Relaxed point defects in Ag2SiHgS4 (I-4)

Each is one defect in a periodic cell, named by the atoms that it adds and removes. Nearby atoms may have rearranged, and its site needn't be the most stable one. Unless it was free, the lattice is the bulk crystal's, which may come from another functional.

One S vacancy (Ag12Hg6S23Si6, charge +2), relaxed in r2SCAN+rVV10:
47
Lattice="2.8702 -8.6106 -5.3651 2.8702 8.6106 -5.3651 8.6106 -2.8702 5.3651" pbc="T T T"
Ag 5.693 2.82 -8.085
Ag 5.843 -2.76 -8.036
S 4.541 -4.425 -6.588
S 4.475 1.132 -6.644
S 7.152 -1.226 -6.512
Si 5.371 -0.507 -5.791
Si 5.697 -5.76 -5.407
Ag 8.602 -3.065 -5.381
Si 11.431 0.025 -5.358
Si 5.765 5.7 -5.369
S 4.387 -6.987 -4.266
S 9.996 -1.165 -4.294
S 7.002 -4.594 -4.171
S 4.46 -1.366 -4.157
S 4.429 4.456 -4.227
S 12.679 -4.481 -4.045
Hg 5.833 -8.519 -2.95
Hg 11.131 -2.845 -2.854
Ag 2.871 0.023 -2.758
Ag 8.635 -5.729 -2.594
Hg 5.829 -3.024 -2.6
Ag 9.111 -0.16 -2.252
Hg 5.541 3.327 -2.33
S 7.311 -7.374 -1.231
S 4.064 -4.248 -1.189
S 1.73 -1.568 -1.166
S 7.38 -1.582 -1.21
S 4.108 1.597 -1.224
S 7.538 4.185 -1.206
S 9.895 -9.82 -1.075
S 9.862 -4.133 -1.102
S 10.003 1.729 -1.078
Ag 6.1 -5.43 -0.353
Ag 11.398 -5.887 0.048
Si 8.618 -2.82 0.035
Ag 11.493 -0.123 -0.044
Ag 5.711 -0.021 -0.018
Ag 11.428 5.591 0.035
Si 8.629 2.853 0.076
S 7.345 -4.012 1.248
S 4.187 -1.72 1.194
S 9.858 -1.573 1.227
S 7.281 1.635 1.168
S 9.768 -7.39 1.284
Hg 8.671 -5.581 2.688
Ag 5.845 -2.708 2.748
Hg 8.567 0.081 2.711

One S vacancy (Ag12Hg6S23Si6), relaxed in r2SCAN+rVV10:
47
Lattice="2.8702 -8.6106 -5.3651 2.8702 8.6106 -5.3651 8.6106 -2.8702 5.3651" pbc="T T T"
Ag 5.864 -2.904 -8.081
Hg 8.479 -0.035 -8.131
Ag 5.693 2.877 -8.014
S 4.473 -4.372 -6.522
S 4.395 1.286 -6.542
S 6.974 -1.188 -6.395
Ag 8.801 -3.156 -5.627
Si 5.754 -5.718 -5.436
Si 11.397 0.016 -5.367
Ag 14.305 -2.853 -5.322
Si 5.611 0.038 -5.328
Si 5.752 5.711 -5.258
Ag 3.052 3.026 -5.111
S 10.057 -1.287 -4.294
S 4.439 -6.905 -4.207
S 7.027 -4.455 -4.229
S 12.685 -4.533 -4.206
S 4.403 -1.186 -4.093
S 4.784 4.411 -3.912
Hg 6.548 1.856 -3.671
Hg 5.789 -2.879 -2.702
Hg 11.362 -2.909 -2.742
Ag 8.524 -5.715 -2.632
Ag 8.855 -0.125 -2.496
Ag 2.842 0.074 -2.489
Ag 8.264 5.729 -2.378
S 7.268 3.655 -1.503
S 4.154 1.856 -1.359
S 9.766 -9.848 -1.194
S 7.251 -7.344 -1.177
S 4.108 -4.138 -1.17
S 9.77 -4.092 -1.116
S 1.64 -1.64 -1.097
S 7.309 -1.517 -1.125
S 9.975 1.555 -1.101
Ag 6.048 -5.405 -0.189
Ag 5.568 0.204 -0.085
Si 8.576 2.79 -0.052
Ag 11.41 -5.719 0.049
Si 8.592 -2.756 0.08
S 9.776 -7.386 1.23
S 4.187 -1.579 1.195
S 9.921 -1.563 1.236
S 7.3 1.634 1.218
S 7.314 -3.888 1.367
Hg 8.582 -5.646 2.693
Hg 8.618 0.055 2.724

One S vacancy (Ag12Hg6S23Si6, charge -2), relaxed in r2SCAN+rVV10:
47
Lattice="2.8702 -8.6106 -5.3651 2.8702 8.6106 -5.3651 8.6106 -2.8702 5.3651" pbc="T T T"
Hg 8.458 -0.232 -8.072
Ag 5.676 2.816 -7.984
S 6.773 -1.518 -6.745
S 4.44 -4.553 -6.484
S 4.594 1.253 -6.326
Si 5.773 -5.825 -5.367
Si 5.776 5.686 -5.368
Ag 8.446 -2.756 -5.271
Si 5.883 -0.159 -5.253
Si 11.381 -0.025 -5.302
Ag 2.889 8.515 -5.288
Ag 2.817 3.153 -5.16
S 4.388 -1.365 -4.209
S 4.459 -7.015 -4.142
S 6.913 -4.52 -4.102
S 4.766 4.353 -4.093
S 12.752 -4.508 -4.006
S 10.057 -1.107 -4.029
Ag 7.932 0.398 -4.004
Hg 7.093 2.862 -3.27
Ag 2.822 5.299 -2.906
Ag 8.569 -5.686 -2.641
Hg 5.759 -2.73 -2.576
Ag 3.025 0.049 -2.592
Hg 11.297 2.866 -2.571
Ag 8.439 5.671 -2.571
Hg 11.551 -2.702 -2.519
S 7.331 -7.446 -1.271
S 7.548 -1.448 -1.298
S 4.225 1.797 -1.287
S 4.167 -4.163 -1.213
S 9.832 -4.098 -1.161
S 1.667 -1.658 -1.209
S 9.767 -9.935 -1.076
S 9.675 1.586 -1.136
S 7.253 4.193 -0.9
Ag 5.777 0.097 -0.19
Ag 5.962 -5.793 -0.013
Ag 11.374 -5.831 0.046
Si 8.631 -2.764 -0.011
Si 8.586 2.93 0.126
S 4.211 -1.612 1.104
S 7.363 -3.953 1.226
S 9.952 -1.607 1.217
S 9.764 -7.387 1.267
S 7.338 1.628 1.301
Hg 8.56 -0.093 2.738

One S vacancy (Ag12Hg6S23Si6, charge -1, atomic moments summing to 0.6 μB), relaxed in r2SCAN+rVV10:
47
Lattice="2.8702 -8.6106 -5.3651 2.8702 8.6106 -5.3651 8.6106 -2.8702 5.3651" pbc="T T T"
Ag 5.717 -0.001 -10.684
Ag 5.807 -3.073 -8.192
Hg 8.454 -0.091 -8.086
Ag 5.669 2.889 -8.002
S 4.386 1.252 -6.563
S 4.446 -4.412 -6.503
S 6.874 -1.325 -6.53
Ag 8.701 -3.078 -5.623
Si 5.741 -5.745 -5.415
Si 5.626 -0.016 -5.365
Si 11.376 0.029 -5.357
Si 5.757 5.703 -5.265
Ag 3.091 3.006 -5.104
S 10.016 -1.236 -4.282
S 4.432 -6.923 -4.17
S 6.985 -4.466 -4.199
S 12.711 -4.503 -4.129
S 4.355 -1.236 -4.143
Hg 6.991 1.737 -3.863
S 4.846 4.373 -3.927
Hg 11.359 -2.828 -2.753
Hg 5.749 -2.84 -2.707
Ag 8.529 -5.706 -2.648
Hg 11.378 2.976 -2.639
Ag 8.825 0.011 -2.505
Ag 2.893 0.079 -2.502
Ag 8.251 5.768 -2.39
S 4.161 1.876 -1.351
S 7.266 3.774 -1.354
S 9.762 -9.847 -1.153
S 7.256 -7.34 -1.204
S 4.128 -4.132 -1.177
S 7.331 -1.503 -1.151
S 9.762 -4.082 -1.137
S 1.654 -1.642 -1.118
S 9.975 1.598 -1.008
Ag 6.019 -5.459 -0.091
Ag 5.602 0.234 -0.096
Ag 11.369 -5.746 0.046
Si 8.573 2.873 0.015
Si 8.597 -2.752 0.058
S 4.192 -1.559 1.164
S 9.932 -1.568 1.222
S 9.74 -7.364 1.252
S 7.32 1.645 1.255
S 7.312 -3.857 1.361
Hg 8.609 0.017 2.722

One S vacancy (Ag12Hg6S23Si6, charge +1, atomic moments summing to 0.6 μB), relaxed in r2SCAN+rVV10:
47
Lattice="2.8702 -8.6106 -5.3651 2.8702 8.6106 -5.3651 8.6106 -2.8702 5.3651" pbc="T T T"
Hg 8.349 -0.009 -8.091
Ag 5.814 -2.57 -7.973
S 4.599 -4.461 -6.588
S 4.589 1.121 -6.619
S 7.229 -1.233 -6.192
Si 5.12 -0.87 -6.008
Si 5.724 -5.788 -5.367
Ag 8.727 -3.223 -5.393
Ag 2.973 2.649 -5.404
Ag 2.95 -2.864 -5.301
Si 5.749 5.694 -5.33
Ag 2.88 8.401 -5.335
S 10.033 -1.153 -4.348
S 4.36 -6.98 -4.249
S 4.335 4.526 -4.187
S 6.986 -4.586 -4.131
S 12.62 -4.439 -4.092
S 4.496 -1.213 -3.99
Hg 11.287 -2.578 -2.755
Ag 2.782 -5.692 -2.731
Ag 2.787 0.138 -2.72
Ag 8.743 -5.652 -2.635
Hg 5.655 -3.039 -2.638
Hg 5.474 3.285 -2.383
Ag 9.041 -0.15 -2.324
S 7.399 -7.401 -1.385
S 7.58 4.092 -1.355
S 7.362 -1.641 -1.262
S 1.738 -1.631 -1.218
S 4.149 1.555 -1.151
S 9.918 -9.853 -1.075
S 4.076 -4.314 -1.059
S 9.924 -4.07 -1.134
S 10.041 1.654 -1.066
Ag 6.187 -5.53 -0.366
Si 8.585 -8.558 -0.048
Si 8.622 -2.828 0.004
Ag 5.75 -0.129 0.004
Si 8.656 2.84 0.028
S 7.292 1.632 1.117
S 9.819 -7.315 1.166
S 7.335 -3.998 1.235
S 4.061 -1.623 1.232
S 9.803 -1.529 1.209
Hg 8.626 -5.639 2.657
Ag 5.795 -2.607 2.672
Hg 8.542 0.13 2.75

One S vacancy (Ag12Hg6S23Si6, charge +2), relaxed in HSE06:
47
Lattice="2.8702 -8.6106 -5.3651 2.8702 8.6106 -5.3651 8.6106 -2.8702 5.3651" pbc="T T T"
Ag 5.851 -2.76 -8.06
S 4.556 -4.43 -6.588
S 4.487 1.137 -6.646
S 7.139 -1.209 -6.512
Si 5.377 -0.489 -5.79
Si 5.713 -5.752 -5.408
Ag 8.62 -3.062 -5.367
Si 11.435 0.031 -5.353
Ag 2.884 2.737 -5.374
Si 5.77 5.703 -5.369
S 4.415 -6.992 -4.28
S 10.031 -1.169 -4.268
S 7 -4.584 -4.173
S 4.48 -1.336 -4.158
S 4.458 4.451 -4.223
S 12.658 -4.491 -4.05
Hg 5.843 -8.502 -2.94
Hg 11.15 -2.85 -2.834
Ag 2.863 0.044 -2.765
Ag 2.845 -5.773 -2.746
Ag 8.659 -5.723 -2.603
Hg 5.81 -3.031 -2.616
Ag 9.005 -0.092 -2.309
Hg 5.555 3.296 -2.345
S 7.32 -7.369 -1.223
S 4.079 -4.232 -1.186
S 1.727 -1.592 -1.175
S 7.375 -1.616 -1.229
S 4.117 1.609 -1.223
S 7.533 4.16 -1.212
S 9.894 -9.804 -1.076
S 9.874 -4.119 -1.098
S 9.995 1.716 -1.074
Ag 6.03 -5.504 -0.259
Ag 11.414 -5.898 0.049
Si 8.614 -2.826 0.025
Ag 5.721 -0.04 -0.04
Ag 11.421 5.577 0.034
Si 8.626 2.842 0.074
S 7.355 -4.021 1.238
S 4.168 -1.709 1.2
S 9.82 -1.571 1.227
S 7.293 1.62 1.166
S 9.756 -7.376 1.282
Hg 8.645 -5.587 2.701
Ag 5.853 -2.705 2.746
Hg 8.571 0.098 2.728

One S vacancy (Ag12Hg6S23Si6, charge +1, atomic moments summing to 0.6 μB), relaxed in HSE06:
47
Lattice="2.8702 -8.6106 -5.3651 2.8702 8.6106 -5.3651 8.6106 -2.8702 5.3651" pbc="T T T"
Hg 8.362 -0.001 -8.084
Ag 5.814 -2.585 -7.974
S 4.594 -4.472 -6.571
S 4.575 1.112 -6.625
S 7.228 -1.197 -6.216
Si 5.125 -0.867 -6.013
Si 5.723 -5.791 -5.357
Ag 8.72 -3.205 -5.392
Ag 2.976 2.648 -5.378
Ag 2.944 -2.865 -5.296
Si 5.754 5.698 -5.335
Ag 2.872 8.391 -5.345
S 10.062 -1.154 -4.333
S 4.377 -6.995 -4.242
S 4.376 4.523 -4.173
S 6.973 -4.579 -4.135
S 12.615 -4.454 -4.103
S 4.502 -1.216 -4.007
Ag 2.797 -5.684 -2.739
Hg 5.651 -3.024 -2.655
Hg 11.306 -2.595 -2.748
Ag 2.789 0.136 -2.727
Ag 8.747 -5.646 -2.639
Hg 5.472 3.285 -2.359
Ag 9.004 -0.139 -2.34
S 7.406 -7.406 -1.371
S 7.364 -1.66 -1.261
S 7.567 4.083 -1.342
S 1.732 -1.651 -1.224
S 9.919 -9.834 -1.093
S 4.091 -4.286 -1.072
S 9.922 -4.05 -1.135
S 4.142 1.575 -1.15
S 10.03 1.653 -1.074
Ag 6.177 -5.554 -0.339
Si 8.593 -8.558 -0.048
Si 8.623 -2.823 0.006
Ag 5.751 -0.135 -0.004
Si 8.652 2.833 0.023
S 7.306 1.623 1.12
S 9.802 -7.313 1.174
S 7.35 -4.007 1.224
S 4.051 -1.625 1.229
S 9.793 -1.531 1.21
Hg 8.605 -5.636 2.663
Ag 5.801 -2.615 2.661
Hg 8.549 0.14 2.753

One S vacancy (Ag12Hg6S23Si6), loosely relaxed in HSE06:
47
Lattice="2.8702 -8.6106 -5.3651 2.8702 8.6106 -5.3651 8.6106 -2.8702 5.3651" pbc="T T T"
Ag 5.852 -2.896 -8.092
Hg 8.485 -0.012 -8.122
Ag 5.698 2.881 -8.025
S 4.409 1.264 -6.552
S 4.465 -4.386 -6.52
S 6.978 -1.161 -6.406
Ag 8.794 -3.171 -5.63
Si 5.739 -5.711 -5.42
Si 11.397 0.017 -5.356
Ag 14.302 -2.857 -5.341
Si 5.62 0.043 -5.325
Si 5.769 5.712 -5.276
Ag 3.067 3.011 -5.112
S 10.084 -1.304 -4.286
S 4.442 -6.917 -4.211
S 7.01 -4.455 -4.221
S 12.66 -4.524 -4.219
S 4.423 -1.178 -4.088
S 4.791 4.429 -3.937
Hg 6.481 1.897 -3.655
Hg 5.787 -2.868 -2.704
Hg 11.363 -2.913 -2.73
Ag 8.537 -5.721 -2.645
Ag 8.856 -0.123 -2.494
Ag 2.836 0.072 -2.479
Ag 8.281 5.731 -2.398
S 7.293 3.646 -1.51
S 4.131 1.857 -1.33
S 9.759 -9.831 -1.187
S 7.265 -7.347 -1.168
S 4.124 -4.131 -1.179
S 9.769 -4.082 -1.12
S 1.636 -1.66 -1.096
S 7.313 -1.54 -1.127
S 9.988 1.557 -1.092
Ag 6.043 -5.418 -0.176
Ag 5.562 0.199 -0.081
Si 8.583 2.778 -0.055
Ag 11.412 -5.717 0.055
Si 8.602 -2.757 0.077
S 9.761 -7.379 1.235
S 4.159 -1.568 1.199
S 9.903 -1.559 1.242
S 7.316 1.625 1.208
S 7.346 -3.909 1.354
Hg 8.58 -5.652 2.699
Hg 8.614 0.057 2.728

One S vacancy (Ag12Hg6S23Si6, charge -1, atomic moments summing to 0.6 μB), relaxed in HSE06:
47
Lattice="2.8702 -8.6106 -5.3651 2.8702 8.6106 -5.3651 8.6106 -2.8702 5.3651" pbc="T T T"
Ag 5.804 -3.081 -8.204
Hg 8.461 -0.079 -8.081
Ag 5.686 2.9 -8.011
S 4.384 1.241 -6.585
S 4.441 -4.427 -6.498
S 6.878 -1.306 -6.547
Ag 8.685 -3.098 -5.612
Si 5.727 -5.744 -5.401
Si 5.617 -0.021 -5.388
Ag 14.325 -2.88 -5.325
Si 11.379 0.028 -5.349
Si 5.766 5.709 -5.275
Ag 3.104 2.997 -5.103
S 10.039 -1.245 -4.273
S 4.436 -6.936 -4.172
S 6.959 -4.468 -4.188
S 4.367 -1.233 -4.15
S 12.7 -4.5 -4.117
Hg 6.923 1.746 -3.87
S 4.857 4.382 -3.947
Ag 8.54 -5.711 -2.663
Hg 5.748 -2.819 -2.709
Hg 11.353 -2.832 -2.747
Hg 11.373 2.972 -2.631
Ag 8.833 0.021 -2.5
Ag 2.886 0.078 -2.491
Ag 8.267 5.767 -2.405
S 4.138 1.88 -1.331
S 7.291 3.778 -1.343
S 7.267 -7.354 -1.201
S 4.144 -4.114 -1.176
S 7.339 -1.52 -1.152
S 9.764 -9.834 -1.147
S 9.764 -4.071 -1.143
S 1.653 -1.659 -1.123
S 9.981 1.616 -0.997
Ag 6.03 -5.467 -0.087
Ag 5.602 0.24 -0.1
Ag 11.364 -5.75 0.047
Si 8.581 2.879 0.025
Si 8.604 -2.753 0.056
S 4.173 -1.551 1.164
S 9.912 -1.563 1.229
S 7.339 1.641 1.249
S 9.723 -7.362 1.259
S 7.342 -3.874 1.354
Hg 8.604 0.016 2.732

One S vacancy (Ag12Hg6S23Si6, charge -2), relaxed in HSE06:
47
Lattice="2.8702 -8.6106 -5.3651 2.8702 8.6106 -5.3651 8.6106 -2.8702 5.3651" pbc="T T T"
Ag 5.694 -3.305 -8.268
Hg 8.481 -0.238 -8.065
Ag 5.698 2.826 -8.006
S 6.792 -1.505 -6.756
S 4.441 -4.569 -6.481
S 4.6 1.231 -6.365
Si 5.765 -5.825 -5.353
Si 5.767 5.691 -5.383
Ag 8.445 -2.775 -5.28
Si 5.891 -0.166 -5.268
Si 11.388 -0.023 -5.296
Ag 2.891 8.502 -5.28
Ag 2.836 3.115 -5.192
S 4.403 -1.361 -4.214
S 4.478 -7.035 -4.141
S 6.899 -4.524 -4.095
S 4.761 4.364 -4.119
S 12.735 -4.501 -3.993
S 10.085 -1.131 -4.042
Ag 7.943 0.369 -3.976
Hg 7.07 2.875 -3.273
Ag 8.563 -5.688 -2.636
Hg 5.755 -2.72 -2.584
Ag 3.033 0.055 -2.59
Hg 11.296 2.877 -2.574
Ag 8.451 5.694 -2.57
Hg 11.539 -2.711 -2.519
S 7.523 -1.477 -1.279
S 4.208 1.803 -1.27
S 7.322 -7.464 -1.249
S 4.167 -4.141 -1.216
S 9.829 -4.084 -1.156
S 1.662 -1.663 -1.223
S 9.78 -9.918 -1.068
S 9.7 1.627 -1.113
S 7.269 4.183 -0.918
Ag 5.771 0.115 -0.174
Ag 5.943 -5.781 -0.021
Ag 11.375 -5.828 0.045
Si 8.626 -2.771 0.002
Si 8.587 2.945 0.137
S 4.191 -1.617 1.093
S 7.37 -3.965 1.229
S 9.925 -1.604 1.226
S 9.749 -7.376 1.268
S 7.35 1.636 1.303
Hg 8.557 -0.09 2.742
